Relaxed point defects in Mg2SnGeN4 (Pmn21)

Each is one defect in a periodic cell, named by the atoms that it adds and removes. Nearby atoms may have rearranged, and its site needn't be the most stable one. Unless it was free, the lattice is the bulk crystal's, which may come from another functional.

N in place of one Sn atom (Ge8Mg16N33Sn7, charge -1), loosely relaxed in r2SCAN:
64
Lattice="6.5318 5.8556 -5.3288 6.5318 -5.8556 -5.3288 -6.5318 5.8556 -5.3288" pbc="T T T"
Mg 4.901 4.894 -13.318
N 3.256 3.71 -12.781
N 4.553 6.731 -12.71
N 6.534 3.903 -12.564
Mg 4.91 6.805 -10.763
Mg 4.909 0.96 -10.671
Mg 8.158 0.959 -10.666
Sn 3.303 3.862 -10.712
Ge 6.535 3.912 -10.692
Mg 1.662 6.863 -10.725
Ge 0.005 4.055 -10.628
Mg 1.603 0.998 -10.418
Mg 11.464 0.996 -10.436
N 6.533 2.121 -10.135
N 1.59 4.904 -10.109
N 0.003 7.968 -10.097
N 5.018 4.836 -10.05
N 3.291 1.976 -9.915
N 9.78 1.971 -9.913
N 3.297 7.771 -9.865
N 0 2.398 -9.565
N -0.001 2.46 -8.201
Sn 6.528 2.065 -8.061
Mg 1.637 -0.96 -7.986
Mg 4.906 -0.972 -8.025
Mg 8.167 -0.97 -8.022
Ge 3.282 1.913 -8.018
Ge 9.782 1.906 -8.015
Mg -1.695 4.865 -8.042
Mg 1.704 4.869 -8.043
Mg 4.902 4.911 -7.958
Ge 3.286 7.784 -7.993
Sn 0.004 7.868 -8.021
N 0.006 3.69 -7.567
N 4.878 1.025 -7.479
N 8.178 1.027 -7.483
N 3.282 -2.139 -7.446
N 1.951 0.898 -7.408
N -3.287 3.727 -7.419
N 3.293 3.73 -7.417
N -1.723 6.845 -7.426
N 1.73 6.847 -7.422
N 4.828 6.896 -7.287
N 6.536 -1.962 -7.173
N 6.534 3.943 -7.23
Ge 0.003 3.755 -5.472
Sn 3.237 -1.997 -5.377
Mg 1.624 0.951 -5.446
Mg 4.879 1.006 -5.391
Sn -3.274 3.801 -5.353
Sn 3.28 3.802 -5.351
Ge 6.537 3.9 -5.364
N -1.481 4.772 -4.867
N 1.486 4.771 -4.866
N 4.951 -0.954 -4.779
N 1.522 -1.016 -4.726
N 0.002 2.048 -4.75
N -4.998 4.815 -4.745
N 5.005 4.815 -4.747
N 3.238 1.911 -4.541
Ge 3.249 1.922 -2.666
Sn 0.005 2.003 -2.669
Mg 1.636 -0.945 -2.631
N 1.709 1.036 -1.956

N in place of one Sn atom (Ge8Mg16N33Sn7, charge -3), loosely relaxed in r2SCAN:
64
Lattice="6.5318 5.8556 -5.3288 6.5318 -5.8556 -5.3288 -6.5318 5.8556 -5.3288" pbc="T T T"
Mg 4.888 4.894 -13.32
Ge 3.278 7.749 -13.308
N 3.299 3.646 -12.768
N 6.56 3.946 -12.597
N 4.455 6.645 -12.576
Mg 1.669 0.98 -10.682
Mg 4.937 0.973 -10.7
Mg 8.185 0.959 -10.663
Sn 3.306 3.811 -10.682
Ge 6.554 3.925 -10.728
Mg 1.668 6.817 -10.722
Mg 11.45 0.973 -10.588
Mg 4.912 6.837 -10.645
N 6.56 2.14 -10.142
N 1.567 4.825 -10.089
N 5.04 4.81 -10.054
N 0.031 7.988 -10.107
N 3.306 1.913 -9.902
N 9.799 1.953 -9.886
N 3.24 7.818 -9.88
Sn 6.531 2.07 -8.052
Mg 4.899 -0.928 -8.048
Mg 8.267 -0.917 -8.004
Mg 1.576 -0.702 -7.955
Ge 3.23 1.745 -7.974
Mg -1.549 4.742 -7.972
Mg 1.649 4.788 -8.001
Mg 4.871 4.873 -7.989
Ge 3.242 7.805 -8.017
Sn 0.03 7.896 -8.036
N 0.245 2.414 -7.814
N 8.184 1.075 -7.46
N 3.279 3.645 -7.453
N -1.656 6.815 -7.471
N 3.245 -2.084 -7.439
N 4.922 1.029 -7.422
N -3.256 3.727 -7.423
N 1.704 6.839 -7.432
N 4.687 6.822 -7.398
N 6.568 -1.756 -7.333
N 0.836 1.426 -7.245
N 6.557 3.977 -7.246
N 0.072 3.678 -7.138
N 6.556 -3.77 -5.457
Ge 6.573 -1.939 -5.459
Sn 3.313 -2.022 -5.364
Mg 4.951 0.946 -5.355
Sn 3.298 3.797 -5.394
Ge 6.56 3.926 -5.37
Mg 1.518 1.07 -5.251
Sn -3.263 3.843 -5.349
Ge 0.04 3.798 -5.227
N 1.567 -0.981 -4.838
N -1.504 4.84 -4.812
N 1.589 4.818 -4.763
N 5.01 4.806 -4.758
N 5.05 -1.044 -4.733
N -4.985 4.86 -4.725
N 3.292 1.901 -4.611
N -0.057 2.106 -4.477
Mg 1.679 -0.983 -2.724
Ge 3.305 1.876 -2.726
Sn -0.007 2.033 -2.345
N 1.829 0.937 -2.137

N in place of one Sn atom (Ge8Mg16N33Sn7, charge +2, atomic moments summing to 0.6 μB), loosely relaxed in r2SCAN:
64
Lattice="6.5318 5.8556 -5.3288 6.5318 -5.8556 -5.3288 -6.5318 5.8556 -5.3288" pbc="T T T"
Mg 4.891 4.832 -13.345
N 3.253 3.696 -12.794
N 4.472 6.712 -12.669
N 6.52 3.918 -12.562
Mg 4.938 0.951 -10.713
Mg 8.153 0.968 -10.65
Sn 3.298 3.857 -10.73
Ge 6.528 3.91 -10.694
Mg 1.623 6.848 -10.68
Mg 4.886 6.811 -10.651
Mg 1.675 0.943 -10.594
Ge 0.023 4.005 -10.581
Mg 11.446 0.965 -10.514
N 6.527 2.126 -10.089
N 5.002 4.832 -10.063
N 1.586 4.864 -10.065
N -0.015 7.974 -10.108
N 3.3 1.956 -9.935
N 9.807 1.964 -9.903
N 3.264 7.777 -9.862
N 0.232 2.234 -9.504
N 0.541 2.366 -8.176
Ge 3.293 2.062 -8.096
Mg 4.912 -1.003 -8.028
Mg 8.15 -1.005 -8.007
Mg 1.561 -0.924 -8.024
Sn 6.457 2.034 -8.023
Ge 9.682 1.958 -8.039
Mg -1.624 4.779 -8.001
Mg 1.735 4.94 -8.008
Mg 4.918 4.938 -7.969
Ge 3.256 7.828 -7.994
Sn -0.005 7.883 -8.032
N 1.395 1.424 -7.607
N 3.239 -2.066 -7.456
N 8.156 0.998 -7.454
N 0.137 3.48 -7.489
N -1.716 6.82 -7.465
N 4.685 0.995 -7.435
N -3.274 3.718 -7.416
N 3.297 3.775 -7.407
N 1.718 6.892 -7.401
N 4.797 6.921 -7.303
N 6.539 3.924 -7.245
N 6.53 -1.991 -7.121
Sn 3.258 -2.001 -5.382
Mg 1.562 1.019 -5.394
Ge 0.062 3.759 -5.375
Ge 6.554 3.899 -5.375
Mg 4.881 0.965 -5.32
Sn -3.268 3.8 -5.346
Sn 3.315 3.816 -5.33
N -1.451 4.768 -4.898
N 1.537 -0.972 -4.822
N -4.981 4.827 -4.751
N 1.528 4.78 -4.834
N 5.032 4.828 -4.75
N 4.987 -1.022 -4.731
N -0.029 2.055 -4.707
N 3.221 1.907 -4.59
Mg 1.645 -0.962 -2.692
Ge 3.258 1.899 -2.706
Sn 0 1.989 -2.638
N 1.722 1.009 -2.026

N in place of one Sn atom (Ge8Mg16N33Sn7, charge -2, atomic moments summing to 0.7 μB), loosely relaxed in r2SCAN:
64
Lattice="6.5318 5.8556 -5.3288 6.5318 -5.8556 -5.3288 -6.5318 5.8556 -5.3288" pbc="T T T"
Mg 4.868 4.898 -13.309
Ge 3.26 7.74 -13.315
N 3.271 3.648 -12.769
N 6.516 3.919 -12.575
N 4.516 6.692 -12.613
Mg 1.628 0.981 -10.672
Mg 4.9 0.955 -10.704
Mg 8.143 0.957 -10.656
Sn 3.277 3.84 -10.705
Ge 6.526 3.901 -10.704
Mg 1.641 6.825 -10.714
Mg 4.899 6.838 -10.656
Mg 11.431 0.982 -10.583
N 6.503 2.116 -10.104
N 1.548 4.839 -10.1
N 5.011 4.807 -10.06
N -0.001 7.979 -10.115
N 3.265 1.934 -9.887
N 9.765 1.936 -9.887
N 3.225 7.812 -9.883
Mg 4.862 -0.941 -8.08
Mg 8.228 -0.926 -8.017
Ge 3.223 2.037 -8.018
Sn 6.453 2.035 -8.021
Mg -1.52 4.679 -7.957
Mg 1.659 4.841 -8.02
Mg 4.911 4.942 -7.996
Ge 3.22 7.817 -8.021
Sn -0.008 7.88 -8.039
Mg 1.545 -0.808 -7.943
N 0.662 2.435 -7.893
N 8.143 1.061 -7.454
N -1.677 6.785 -7.463
N 3.214 -2.062 -7.437
N 4.703 1.029 -7.419
N -3.258 3.712 -7.427
N 3.324 3.802 -7.425
N 1.68 6.862 -7.425
N 4.675 6.864 -7.397
N 6.528 -1.735 -7.342
N 1.542 1.436 -7.289
N 0.186 3.543 -7.166
N 6.539 3.945 -7.238
N 6.533 -3.758 -5.466
Ge 6.554 -1.932 -5.466
Sn 3.299 -2.038 -5.351
Sn -3.277 3.827 -5.365
Sn 3.299 3.822 -5.353
Ge 6.544 3.922 -5.36
Mg 4.909 0.931 -5.326
Mg 1.548 1.027 -5.202
Ge 0.056 3.745 -5.246
N -1.492 4.806 -4.86
N 1.545 -1.02 -4.814
N 1.564 4.807 -4.773
N 5.035 -1.055 -4.72
N 5.011 4.819 -4.741
N -4.992 4.854 -4.714
N 3.288 1.916 -4.589
N -0.047 2.064 -4.495
Mg 1.671 -1.006 -2.71
Ge 3.289 1.863 -2.712
Sn -0.019 2.045 -2.349
N 1.807 0.928 -2.13

Mg in place of one N atom (Ge8Mg17N31Sn8, charge +1), loosely relaxed in r2SCAN:
64
Lattice="6.5318 5.8556 -5.3288 6.5318 -5.8556 -5.3288 -6.5318 5.8556 -5.3288" pbc="T T T"
Mg 4.866 4.854 -13.371
N 3.245 3.676 -12.797
N 4.784 6.814 -12.792
N 6.467 3.886 -12.514
Sn 3.217 3.68 -10.764
Mg 1.582 0.882 -10.67
Mg 11.372 0.943 -10.682
Mg 1.485 6.826 -10.717
Mg 4.94 6.867 -10.735
Mg 4.845 0.903 -10.631
Mg 8.13 0.958 -10.64
Ge 6.452 3.906 -10.64
Ge -0.007 9.691 -10.633
N -0.039 2.026 -10.28
N 6.47 2.105 -10.091
N 1.547 4.803 -10.005
N 4.851 4.828 -9.981
N -0.066 7.932 -10.014
N 3.212 1.865 -9.891
N 9.753 1.937 -9.887
N 3.194 7.68 -9.822
Mg 3.118 5.691 -8.908
Sn -0.061 2.128 -8.131
Mg 8.149 -1.002 -7.978
Ge 9.784 1.885 -8.012
Ge 3.192 1.951 -8.021
Sn 6.508 1.953 -8.023
Sn -0.052 7.827 -7.951
Mg 1.564 -0.944 -7.943
Mg 4.831 -0.938 -7.898
Mg -1.668 4.811 -7.932
Ge 3.209 7.924 -7.913
Mg 5.058 4.763 -7.764
Mg 1.228 4.609 -7.657
N 3.171 3.817 -7.452
N 4.695 6.816 -7.48
N 1.675 1.035 -7.429
N 8.235 0.98 -7.415
N 4.744 1.071 -7.376
N -3.248 3.666 -7.365
N -1.786 6.811 -7.399
N 1.724 6.766 -7.444
N 3.196 -2.068 -7.317
N 6.494 -1.916 -7.211
N 6.64 3.804 -7.171
Mg 1.539 1.007 -5.35
Ge -0.085 4.059 -5.379
Ge 6.507 -2.008 -5.346
Mg 4.852 0.954 -5.298
Sn -3.304 3.771 -5.285
Sn 3.211 3.821 -5.318
Sn 3.213 -1.996 -5.241
N -0.056 2.211 -4.765
N 4.977 4.797 -4.82
N 1.447 -1.005 -4.713
N 4.998 -1.039 -4.701
N -5.027 4.759 -4.696
N 1.557 4.862 -4.683
N 3.211 1.904 -4.591
N -1.674 4.82 -4.603
Ge 3.218 1.88 -2.727
Sn -0.047 2.036 -2.683
Mg 1.657 -1.005 -2.631
N 1.682 0.989 -2.107

Mg in place of one N atom (Ge8Mg17N31Sn8, charge +3), loosely relaxed in r2SCAN:
64
Lattice="6.5318 5.8556 -5.3288 6.5318 -5.8556 -5.3288 -6.5318 5.8556 -5.3288" pbc="T T T"
Mg 4.875 4.881 -13.352
N 3.227 3.697 -12.855
N 4.789 6.876 -12.769
N 6.469 3.906 -12.518
Sn 3.202 3.687 -10.804
Mg 1.485 6.824 -10.771
Mg 4.897 6.795 -10.71
Mg 1.574 0.912 -10.599
Mg 4.858 0.92 -10.642
Mg 8.119 1.018 -10.631
Mg 11.399 0.972 -10.617
Ge 6.442 3.901 -10.648
Ge -0.004 9.708 -10.637
N -0.031 2.136 -10.068
N 6.463 2.109 -10.092
N 1.551 4.822 -10.063
N 4.83 4.812 -9.996
N -0.059 7.941 -10.046
N 3.223 1.875 -9.906
N 9.761 1.94 -9.901
N 3.196 7.67 -9.825
Mg 3.04 5.665 -8.923
Mg 8.122 -1.019 -8.061
Ge 9.768 1.908 -8.036
Ge 3.211 1.981 -8.047
Sn 6.494 1.975 -8.032
Sn -0.054 2.137 -7.973
Mg -1.79 4.908 -8.025
Sn -0.04 7.863 -7.985
Mg 4.845 -0.951 -7.945
Mg 1.56 -0.924 -7.941
Ge 3.231 7.923 -7.921
Mg 5.055 4.786 -7.806
N 8.229 0.953 -7.493
N 3.209 -2.054 -7.365
N 4.735 1.049 -7.417
N 1.672 1.096 -7.411
N -3.264 3.676 -7.385
N 3.201 3.824 -7.448
N -1.758 6.838 -7.395
N 1.729 6.807 -7.433
N 4.708 6.827 -7.42
Mg 1.352 4.747 -7.303
N 6.495 -1.954 -7.232
N 6.621 3.818 -7.169
Sn 3.211 -2.001 -5.285
Ge 6.519 -1.948 -5.345
Mg 1.582 0.938 -5.332
Mg 4.864 0.949 -5.333
Sn -3.353 3.742 -5.318
Sn 3.301 3.763 -5.33
Ge -0.116 3.782 -5.205
N 1.456 4.782 -4.977
N 4.984 4.819 -4.788
N 1.452 -1.031 -4.716
N 4.982 -1.031 -4.73
N -0.05 2.034 -4.692
N -5.024 4.776 -4.69
N -1.609 4.754 -4.748
N 3.216 1.877 -4.578
Ge 3.227 1.886 -2.714
Mg 1.636 -1.004 -2.633
Sn -0.038 1.967 -2.606
N 1.701 0.985 -2.046

Mg in place of one N atom (Ge8Mg17N31Sn8, charge +5), loosely relaxed in r2SCAN:
64
Lattice="6.5318 5.8556 -5.3288 6.5318 -5.8556 -5.3288 -6.5318 5.8556 -5.3288" pbc="T T T"
Mg 4.939 4.766 -13.241
N 4.907 6.889 -12.889
N 3.274 3.718 -12.758
N 6.614 3.894 -12.561
Mg 1.887 0.84 -10.782
Sn 3.309 3.853 -10.71
Ge 6.571 3.911 -10.706
Mg 1.649 6.941 -10.705
Mg 4.904 1.043 -10.619
Mg 4.864 6.822 -10.578
Mg 8.027 1.08 -10.502
N 5.028 4.857 -10.172
N 1.58 4.897 -10.11
N 0.02 8.014 -10.05
N 9.937 1.859 -9.955
N 6.471 2.183 -10.018
N 3.268 7.872 -9.976
N 3.201 2.003 -9.857
Mg 11.736 0.981 -9.618
Mg 5.019 4.835 -8.126
Ge 3.306 7.923 -8.139
Mg 1.672 -0.943 -7.992
Mg 4.879 -0.884 -8.023
Mg 8.27 -0.927 -8.027
Ge 3.317 2.021 -7.988
Ge 9.799 2.002 -8.02
Sn 6.541 2.066 -7.961
Mg -1.603 4.913 -8.001
Mg 1.673 4.92 -8.023
Ge -3.197 7.79 -7.981
Sn 0.077 7.855 -7.975
N 4.843 6.894 -7.623
N 3.319 -2.067 -7.465
N 8.304 1.049 -7.455
N -3.202 3.759 -7.452
N 4.824 1.072 -7.384
N 3.318 3.828 -7.359
N -1.678 6.877 -7.374
N 6.572 -1.909 -7.333
N 1.844 1.027 -7.33
N 1.901 6.896 -7.326
Sn 0.133 2.077 -7.225
N 6.58 3.949 -7.204
N 0.045 4.072 -7.19
Mg 3.661 6.165 -6.188
Ge 6.581 -1.525 -5.564
Sn 3.292 -2.07 -5.417
Sn -3.244 3.906 -5.383
Ge 6.532 3.941 -5.352
Mg 4.951 1.009 -5.313
Sn 3.254 3.688 -5.271
Ge 0.031 4.116 -5.306
Mg 1.751 0.853 -5.207
N 0.058 2.194 -4.923
N 5.029 -1.069 -4.766
N 1.636 4.912 -4.756
N 4.944 4.897 -4.79
N 1.597 -1.104 -4.737
N -5.008 4.873 -4.738
N -1.538 4.916 -4.734
N 3.322 1.858 -4.503
Sn 0.044 2.02 -2.758
Mg 1.677 -0.997 -2.676
N 1.742 1.03 -2.134

Mg in place of one N atom (Ge8Mg17N31Sn8, charge +2, atomic moments summing to 0.7 μB), loosely relaxed in r2SCAN:
64
Lattice="6.5318 5.8556 -5.3288 6.5318 -5.8556 -5.3288 -6.5318 5.8556 -5.3288" pbc="T T T"
Mg 4.865 4.863 -13.364
N 3.232 3.689 -12.808
N 4.786 6.842 -12.784
N 6.467 3.898 -12.513
Sn 3.211 3.683 -10.769
Mg 11.379 0.954 -10.659
Mg 1.484 6.825 -10.726
Mg 4.931 6.841 -10.727
Mg 1.579 0.892 -10.645
Mg 4.851 0.913 -10.633
Mg 8.125 0.971 -10.646
Ge 6.45 3.904 -10.64
Ge -0.006 9.698 -10.631
N -0.037 2.07 -10.185
N 6.47 2.105 -10.09
N 1.544 4.804 -9.985
N 4.846 4.825 -9.984
N -0.065 7.936 -10.023
N 3.214 1.867 -9.894
N 9.752 1.935 -9.893
N 3.199 7.679 -9.824
Mg 3.133 5.701 -8.924
Sn -0.061 2.107 -8.067
Mg 8.134 -1.009 -8.014
Ge 9.772 1.894 -8.022
Ge 3.203 1.961 -8.029
Sn 6.506 1.956 -8.025
Mg -1.739 4.861 -7.969
Sn -0.048 7.847 -7.963
Mg 1.563 -0.935 -7.939
Mg 4.843 -0.946 -7.929
Ge 3.212 7.927 -7.914
Mg 5.059 4.766 -7.762
Mg 1.271 4.655 -7.652
N 3.183 3.818 -7.453
N 4.699 6.821 -7.459
N 8.235 0.964 -7.434
N 1.669 1.064 -7.419
N 4.74 1.057 -7.393
N -3.259 3.669 -7.373
N -1.776 6.828 -7.394
N 1.722 6.778 -7.446
N 3.204 -2.059 -7.336
N 6.494 -1.933 -7.211
N 6.636 3.802 -7.165
Sn 3.21 -1.999 -5.256
Ge 6.507 -1.982 -5.341
Mg 1.56 0.979 -5.335
Mg 4.855 0.955 -5.31
Sn -3.321 3.761 -5.299
Sn 3.234 3.806 -5.33
Ge -0.08 3.936 -5.324
N 1.517 4.833 -4.767
N 4.975 4.806 -4.812
N 1.45 -1.014 -4.714
N 4.99 -1.036 -4.705
N -0.049 2.141 -4.737
N -5.024 4.766 -4.691
N -1.636 4.792 -4.674
N 3.214 1.902 -4.583
Ge 3.218 1.889 -2.72
Sn -0.045 2.01 -2.658
Mg 1.643 -1.004 -2.631
N 1.686 0.99 -2.083

Mg in place of one N atom (Ge8Mg17N31Sn8, charge +4, atomic moments summing to 0.5 μB), loosely relaxed in r2SCAN:
64
Lattice="6.5318 5.8556 -5.3288 6.5318 -5.8556 -5.3288 -6.5318 5.8556 -5.3288" pbc="T T T"
Mg 4.936 4.801 -13.263
N 4.901 6.9 -12.89
N 3.288 3.722 -12.76
N 6.607 3.906 -12.57
Mg 1.782 0.925 -10.732
Sn 3.3 3.858 -10.704
Ge 6.567 3.919 -10.711
Mg 1.629 6.901 -10.706
Mg 4.896 1.027 -10.619
Mg 4.871 6.836 -10.612
Mg 8.019 1.066 -10.498
N 5.026 4.865 -10.178
N 1.566 4.875 -10.112
N 0.02 8.027 -10.053
N 9.919 1.861 -9.958
N 6.469 2.186 -10.025
N 3.257 7.867 -9.99
N 3.226 2 -9.857
Mg 11.805 1.084 -9.674
Ge 3.305 7.92 -8.151
Mg 5.013 4.844 -8.131
Mg 1.677 -0.938 -8
Mg 4.905 -0.901 -7.987
Mg 8.242 -0.942 -7.989
Ge 3.332 2.02 -7.99
Ge 9.799 1.997 -8.027
Sn 6.545 2.069 -7.964
Mg -1.604 4.912 -8.015
Mg 1.681 4.921 -8.03
Ge -3.198 7.789 -7.977
Sn 0.075 7.862 -7.978
N 4.833 6.889 -7.637
N 3.313 -2.071 -7.466
N 8.301 1.049 -7.459
N -3.206 3.758 -7.453
N 4.834 1.071 -7.384
N 3.322 3.826 -7.352
N -1.672 6.876 -7.376
N 6.569 -1.931 -7.297
N 1.857 1.03 -7.33
Sn 0.145 2.089 -7.324
N 1.897 6.897 -7.326
N 6.578 3.956 -7.211
N 0.048 4.081 -7.185
Mg 3.677 6.192 -6.169
Ge 6.573 -1.788 -5.453
Sn 3.295 -2.06 -5.409
Sn -3.248 3.915 -5.382
Ge 6.536 3.957 -5.354
Mg 4.969 0.977 -5.313
Sn 3.267 3.7 -5.26
Ge 0.032 4.087 -5.303
Mg 1.742 0.872 -5.22
N 0.06 2.182 -4.924
N 5.021 -1.065 -4.773
N 4.955 4.936 -4.797
N 1.59 -1.092 -4.74
N -5.002 4.891 -4.748
N -1.529 4.9 -4.718
N 1.63 4.898 -4.737
N 3.332 1.859 -4.506
Sn 0.044 2.023 -2.753
Mg 1.681 -0.982 -2.671
N 1.749 1.031 -2.12

Ge in place of one N atom (Ge9Mg16N31Sn8, charge +1), loosely relaxed in r2SCAN:
64
Lattice="6.5318 5.8556 -5.3288 6.5318 -5.8556 -5.3288 -6.5318 5.8556 -5.3288" pbc="T T T"
Mg 4.877 4.903 -13.289
Ge 3.369 7.818 -13.271
N 3.24 3.741 -12.745
N 6.533 3.924 -12.581
N 4.745 6.833 -12.502
Mg 11.058 0.49 -11.084
Mg 1.667 0.811 -10.743
Sn 3.212 3.847 -10.69
Ge 6.521 3.889 -10.721
Mg 1.638 6.891 -10.726
Mg 4.875 1.017 -10.624
Mg 8.174 1.012 -10.603
Mg 4.871 6.813 -10.435
N 6.553 2.121 -10.087
N 4.981 4.761 -10.107
N 1.537 4.94 -10.087
N 0.004 7.961 -10.084
Ge -0.543 2.032 -10.023
N 3.128 1.943 -9.891
N 10.248 1.992 -9.88
N 3.207 7.85 -9.916
Mg 4.891 4.789 -8.092
Ge 3.218 7.855 -8.07
Mg 1.634 -0.954 -7.98
Mg 4.854 -0.896 -8.008
Mg 8.206 -0.92 -8.013
Ge 3.22 1.963 -8.008
Sn 6.536 2.061 -8.019
Mg -1.619 4.93 -7.987
Mg 1.617 4.918 -7.976
Sn -0.005 7.874 -8.007
N 4.756 6.825 -7.683
Sn -0.007 1.999 -7.626
N 4.795 1.089 -7.451
N 8.297 1.08 -7.512
N 3.279 -2.099 -7.411
N -3.24 3.765 -7.443
N 3.233 3.75 -7.417
N -1.739 6.909 -7.37
N 1.752 6.913 -7.356
N 6.526 -1.797 -7.304
N 1.782 0.998 -7.27
N 6.523 3.945 -7.209
N -0.002 3.991 -7.128
Sn 3.295 -1.933 -5.355
Ge 6.478 -1.672 -5.426
Mg 4.872 1.086 -5.37
Sn -3.255 3.861 -5.363
Sn 3.183 3.742 -5.335
Ge 6.512 3.886 -5.335
Ge -0.013 3.999 -5.276
Mg 1.613 0.932 -5.195
N 4.928 -0.82 -4.764
N 1.517 -1.081 -4.725
N 0.004 2.188 -4.713
N 4.92 4.699 -4.72
N -5.006 4.791 -4.73
N -1.574 4.896 -4.727
N 1.569 4.891 -4.734
N 3.24 1.901 -4.525
Mg 1.633 -0.981 -2.66
Ge 3.267 1.959 -2.669
Sn -0.019 2.088 -2.617
N 1.715 1.027 -2.115

Ge in place of one N atom (Ge9Mg16N31Sn8, charge +3), loosely relaxed in r2SCAN:
64
Lattice="6.5318 5.8556 -5.3288 6.5318 -5.8556 -5.3288 -6.5318 5.8556 -5.3288" pbc="T T T"
Mg 4.854 4.841 -13.398
N 3.207 3.706 -12.828
N 4.74 6.793 -12.784
N 6.463 3.907 -12.514
Sn 3.257 3.678 -10.79
Mg 8.105 0.937 -10.655
Mg 4.947 6.792 -10.746
Mg 1.507 6.863 -10.749
Mg 1.557 0.914 -10.572
Mg 4.86 0.895 -10.644
Mg 11.401 0.983 -10.578
Ge 6.469 3.893 -10.637
Ge -0.005 9.686 -10.633
N 6.469 2.091 -10.114
N -0.029 2.16 -9.965
N 1.596 4.85 -9.996
N 4.873 4.801 -9.96
N -0.058 7.929 -10.024
N 3.221 1.87 -9.902
N 9.73 1.915 -9.904
N 3.239 7.686 -9.835
Mg 3.271 5.75 -8.998
Ge 3.162 1.968 -8.051
Sn 6.499 1.975 -8.051
Mg 8.099 -1.018 -8.041
Mg 4.861 -0.935 -7.962
Ge 9.755 1.888 -8.035
Mg -1.677 4.915 -7.975
Sn -0.068 7.86 -7.966
Mg 1.565 -0.942 -7.937
Ge 1.208 4.9 -7.912
Ge 3.272 7.961 -7.925
Sn -0.089 2.107 -7.844
Mg 5.041 4.785 -7.655
N 8.211 0.954 -7.461
N 3.023 3.911 -7.501
N 1.762 6.821 -7.465
N 1.672 1.059 -7.39
N 4.715 1.097 -7.414
N -3.224 3.671 -7.406
N 4.711 6.836 -7.401
N -1.793 6.864 -7.386
N 3.223 -2.032 -7.347
N 6.492 -1.955 -7.178
N 6.638 3.802 -7.165
Sn 3.222 -2.013 -5.259
Ge 6.49 -1.958 -5.311
Mg 1.599 0.916 -5.304
Mg 4.849 0.971 -5.322
Ge -0.094 3.701 -5.314
Sn -3.326 3.759 -5.337
Sn 3.173 3.804 -5.343
N 4.946 4.793 -4.868
N -1.572 4.728 -4.775
N 1.4 4.759 -4.846
N 1.47 -1.047 -4.701
N 4.98 -1.014 -4.71
N -5.025 4.762 -4.688
N 3.209 1.909 -4.579
N -0.03 1.981 -4.641
Ge 3.203 1.896 -2.708
Mg 1.657 -1.002 -2.622
Sn -0.027 1.968 -2.595
N 1.7 0.984 -2.014

Ge in place of one N atom (Ge9Mg16N31Sn8, charge +5), loosely relaxed in r2SCAN:
64
Lattice="6.5318 5.8556 -5.3288 6.5318 -5.8556 -5.3288 -6.5318 5.8556 -5.3288" pbc="T T T"
Mg 4.943 4.785 -13.214
N 4.911 6.882 -13.031
N 3.277 3.724 -12.768
N 6.627 3.9 -12.573
Mg 1.651 0.943 -10.659
Sn 3.295 3.846 -10.716
Ge 6.586 3.897 -10.718
Mg 1.621 6.933 -10.713
Ge 0.043 9.825 -10.682
Mg 4.87 1.036 -10.613
Mg 8.034 1.042 -10.523
Mg 4.886 6.826 -10.375
N 5.035 4.835 -10.204
N 1.568 4.892 -10.11
N -0.003 8.048 -10.053
N 10.029 1.808 -9.961
N 6.489 2.166 -10.031
N 3.238 7.886 -10.014
N 3.178 2.006 -9.846
Ge 11.863 1.069 -9.691
Mg 5.029 4.798 -8.158
Ge 3.282 7.932 -8.175
Mg 1.691 -0.942 -8.002
Mg 4.891 -0.888 -8.018
Mg 8.244 -0.94 -8.007
Ge 3.315 2.027 -7.979
Ge 9.789 1.99 -7.999
Sn 6.537 2.07 -7.969
Mg -1.596 4.913 -8.007
Mg 1.669 4.911 -8.025
Ge -3.209 7.783 -7.956
Sn 0.064 7.859 -7.978
N 4.821 6.864 -7.773
N 3.329 -2.076 -7.463
N 8.294 1.045 -7.471
N -3.194 3.748 -7.472
N 4.825 1.077 -7.39
N -1.678 6.876 -7.37
N 6.56 -1.922 -7.305
N 1.86 1.018 -7.311
Sn 0.141 2.053 -7.266
N 3.332 3.847 -7.327
N 1.899 6.895 -7.333
N 0.043 4.045 -7.197
N 6.586 3.955 -7.205
Mg 3.71 6.157 -6.265
Ge 6.563 -1.603 -5.517
Sn 3.321 -2.063 -5.417
Sn -3.242 3.93 -5.399
Mg 4.942 1.019 -5.317
Ge 0.02 4.084 -5.313
Mg 1.753 0.852 -5.208
Sn 3.231 3.71 -5.242
N 0.066 2.179 -4.917
N 5.016 -1.035 -4.768
N 4.971 5.004 -4.786
N 1.614 -1.125 -4.728
N -4.971 4.876 -4.743
N -1.531 4.906 -4.734
N 1.61 4.901 -4.739
N 3.315 1.877 -4.487
Mg 1.689 -0.979 -2.656
Sn 0.055 2.016 -2.728
N 1.742 1.031 -2.076
